Relaxed structures from a DFT study of BH adsorbed on Mo(111)

They can include metastable forms and reference structures, such as a clean host or a free molecule. Learned potentials proposed many of the starting structures, and made any amorphous part.

A slab (BHMo84), relaxed in rev-vdW-DF2 with the first 42 atoms held:
86
Lattice="11.7814 0 0 -5.8907 10.203 0 0 0 25" pbc="T T F"
Mo 9.257 0.486 6
Mo 1.683 1.943 6
Mo 5.891 3.401 6
Mo -1.683 4.859 6
Mo 2.525 6.316 6
Mo 6.732 7.774 6
Mo -0.841 9.231 6
Mo 6.732 0.972 6.909
Mo -0.841 2.429 6.909
Mo 3.366 3.887 6.909
Mo 7.574 5.344 6.909
Mo 0 6.802 6.909
Mo 4.208 8.26 6.909
Mo -3.366 9.717 6.909
Mo 0 0 7.818
Mo 4.208 1.458 7.818
Mo 8.415 2.915 7.818
Mo 0.842 4.373 7.818
Mo 5.049 5.83 7.818
Mo -2.525 7.288 7.818
Mo 1.683 8.745 7.818
Mo 9.257 0.486 8.727
Mo 1.683 1.943 8.727
Mo 5.891 3.401 8.727
Mo -1.683 4.859 8.727
Mo 2.525 6.316 8.727
Mo 6.732 7.774 8.727
Mo -0.841 9.231 8.727
Mo 6.732 0.972 9.636
Mo -0.841 2.429 9.636
Mo 3.366 3.887 9.636
Mo 7.574 5.344 9.636
Mo 0 6.802 9.636
Mo 4.208 8.26 9.636
Mo -3.366 9.717 9.636
Mo 0 0 10.545
Mo 4.208 1.458 10.545
Mo 8.415 2.915 10.545
Mo 0.842 4.373 10.545
Mo 5.049 5.83 10.545
Mo -2.525 7.288 10.545
Mo 1.683 8.745 10.545
Mo 5.889 3.403 11.428
Mo 9.258 0.485 11.472
Mo 1.681 1.944 11.47
Mo -1.678 4.859 11.47
Mo 2.524 6.322 11.47
Mo 6.732 7.776 11.471
Mo -0.844 9.229 11.472
Mo 6.734 0.961 12.399
Mo -0.839 2.427 12.404
Mo 3.357 3.886 12.397
Mo 7.577 5.344 12.397
Mo -0.001 6.798 12.407
Mo 4.202 8.259 12.405
Mo -3.368 9.71 12.404
Mo 11.777 -0.001 13.289
Mo 4.195 1.451 13.288
Mo 8.418 2.911 13.287
Mo 0.852 4.372 13.301
Mo 5.042 5.838 13.291
Mo -2.538 7.274 13.3
Mo 1.672 8.759 13.302
Mo 5.888 3.397 14.138
Mo 9.254 0.485 14.317
Mo 1.673 1.942 14.31
Mo -1.68 4.85 14.308
Mo 2.52 6.323 14.309
Mo 6.726 7.775 14.313
Mo -0.854 9.225 14.306
Mo 6.714 0.989 15.046
Mo -0.844 2.43 15.036
Mo 3.383 3.882 15.045
Mo 7.557 5.322 15.042
Mo -0.006 6.801 15.032
Mo 4.199 8.261 15.036
Mo -3.37 9.71 15.033
Mo 11.773 0 15.741
Mo 4.199 1.462 15.766
Mo 8.399 2.915 15.765
Mo 0.834 4.374 15.757
Mo 5.042 5.821 15.762
Mo -2.536 7.282 15.755
Mo 1.669 8.744 15.757
B 5.863 3.395 16.257
H 5.864 3.398 17.472

A slab (BHMo84), relaxed in rev-vdW-DF2 with the first 42 atoms held:
86
Lattice="11.7814 0 0 -5.8907 10.203 0 0 0 25" pbc="T T F"
Mo 9.257 0.486 6
Mo 1.683 1.943 6
Mo 5.891 3.401 6
Mo -1.683 4.859 6
Mo 2.525 6.316 6
Mo 6.732 7.774 6
Mo -0.841 9.231 6
Mo 6.732 0.972 6.909
Mo -0.841 2.429 6.909
Mo 3.366 3.887 6.909
Mo 7.574 5.344 6.909
Mo 0 6.802 6.909
Mo 4.208 8.26 6.909
Mo -3.366 9.717 6.909
Mo 0 0 7.818
Mo 4.208 1.458 7.818
Mo 8.415 2.915 7.818
Mo 0.842 4.373 7.818
Mo 5.049 5.83 7.818
Mo -2.525 7.288 7.818
Mo 1.683 8.745 7.818
Mo 9.257 0.486 8.727
Mo 1.683 1.943 8.727
Mo 5.891 3.401 8.727
Mo -1.683 4.859 8.727
Mo 2.525 6.316 8.727
Mo 6.732 7.774 8.727
Mo -0.841 9.231 8.727
Mo 6.732 0.972 9.636
Mo -0.841 2.429 9.636
Mo 3.366 3.887 9.636
Mo 7.574 5.344 9.636
Mo 0 6.802 9.636
Mo 4.208 8.26 9.636
Mo -3.366 9.717 9.636
Mo 0 0 10.545
Mo 4.208 1.458 10.545
Mo 8.415 2.915 10.545
Mo 0.842 4.373 10.545
Mo 5.049 5.83 10.545
Mo -2.525 7.288 10.545
Mo 1.683 8.745 10.545
Mo 6.733 7.773 11.435
Mo 9.256 0.488 11.466
Mo 1.685 1.948 11.469
Mo 5.888 3.4 11.468
Mo -1.682 4.859 11.469
Mo 2.524 6.317 11.472
Mo -0.841 9.228 11.472
Mo 6.732 0.965 12.405
Mo -0.847 2.431 12.403
Mo 3.363 3.883 12.409
Mo 7.575 5.336 12.383
Mo 0.002 6.803 12.405
Mo 4.194 8.256 12.394
Mo -3.365 9.716 12.395
Mo -0.005 0.013 13.288
Mo 4.193 1.448 13.295
Mo 8.41 2.917 13.295
Mo 0.834 4.381 13.295
Mo 5.056 5.824 13.294
Mo -2.533 7.274 13.29
Mo 1.691 8.741 13.302
Mo 6.725 7.796 14.144
Mo 9.256 0.481 14.297
Mo 1.675 1.963 14.299
Mo 5.864 3.384 14.29
Mo -1.68 4.883 14.297
Mo 2.526 6.317 14.309
Mo -0.851 9.214 14.294
Mo 6.721 0.966 15.024
Mo -0.854 2.439 15.03
Mo 3.352 3.877 15.037
Mo 7.571 5.298 15.029
Mo -0.013 6.813 15.039
Mo -3.369 9.718 15.031
Mo 4.22 8.259 15.053
Mo -0.005 0.008 15.738
Mo 0.832 4.38 15.747
Mo 4.199 1.442 15.751
Mo 8.408 2.893 15.758
Mo 5.097 5.866 15.772
Mo -2.599 7.308 15.828
Mo 1.671 8.74 15.758
B 6.944 7.266 16.263
H -4.093 7.542 17.247

A slab (BHMo84), relaxed in rev-vdW-DF2 with the first 42 atoms held:
86
Lattice="11.7814 0 0 -5.8907 10.203 0 0 0 25" pbc="T T F"
Mo 9.257 0.486 6
Mo 1.683 1.943 6
Mo 5.891 3.401 6
Mo -1.683 4.859 6
Mo 2.525 6.316 6
Mo 6.732 7.774 6
Mo -0.841 9.231 6
Mo 6.732 0.972 6.909
Mo -0.841 2.429 6.909
Mo 3.366 3.887 6.909
Mo 7.574 5.344 6.909
Mo 0 6.802 6.909
Mo 4.208 8.26 6.909
Mo -3.366 9.717 6.909
Mo 0 0 7.818
Mo 4.208 1.458 7.818
Mo 8.415 2.915 7.818
Mo 0.842 4.373 7.818
Mo 5.049 5.83 7.818
Mo -2.525 7.288 7.818
Mo 1.683 8.745 7.818
Mo 9.257 0.486 8.727
Mo 1.683 1.943 8.727
Mo 5.891 3.401 8.727
Mo -1.683 4.859 8.727
Mo 2.525 6.316 8.727
Mo 6.732 7.774 8.727
Mo -0.841 9.231 8.727
Mo 6.732 0.972 9.636
Mo -0.841 2.429 9.636
Mo 3.366 3.887 9.636
Mo 7.574 5.344 9.636
Mo 0 6.802 9.636
Mo 4.208 8.26 9.636
Mo -3.366 9.717 9.636
Mo 0 0 10.545
Mo 4.208 1.458 10.545
Mo 8.415 2.915 10.545
Mo 0.842 4.373 10.545
Mo 5.049 5.83 10.545
Mo -2.525 7.288 10.545
Mo 1.683 8.745 10.545
Mo 2.522 6.318 11.435
Mo 9.255 0.485 11.473
Mo 1.681 1.946 11.472
Mo 5.891 3.396 11.47
Mo -1.685 4.857 11.466
Mo 6.734 7.775 11.463
Mo -0.844 9.235 11.47
Mo 6.729 0.969 12.407
Mo -0.842 2.421 12.411
Mo 3.369 3.872 12.394
Mo 7.576 5.338 12.4
Mo -0.006 6.8 12.383
Mo 4.209 8.259 12.395
Mo -3.367 9.716 12.405
Mo 4.198 1.469 13.302
Mo 8.41 2.909 13.293
Mo 0.828 4.382 13.292
Mo 5.056 5.827 13.285
Mo -2.526 7.283 13.296
Mo 1.669 8.741 13.291
Mo 5.883 10.192 13.299
Mo 2.546 6.313 14.139
Mo 9.25 0.478 14.301
Mo 1.676 1.95 14.308
Mo 5.882 3.402 14.306
Mo -1.693 4.833 14.29
Mo 6.742 7.769 14.287
Mo -0.837 9.246 14.292
Mo 6.731 0.961 15.037
Mo -0.851 2.408 15.036
Mo 7.572 5.337 15.03
Mo -0.044 6.8 15.03
Mo 4.209 8.255 15.031
Mo -3.363 9.715 15.026
Mo 3.354 3.901 15.056
Mo 8.398 2.906 15.746
Mo 5.047 5.835 15.742
Mo 4.189 1.453 15.758
Mo 0.858 4.432 15.773
Mo -2.551 7.279 15.76
Mo 1.696 8.682 15.818
Mo 5.885 10.198 15.754
B 2.028 6.461 16.255
H 2.155 7.224 17.251
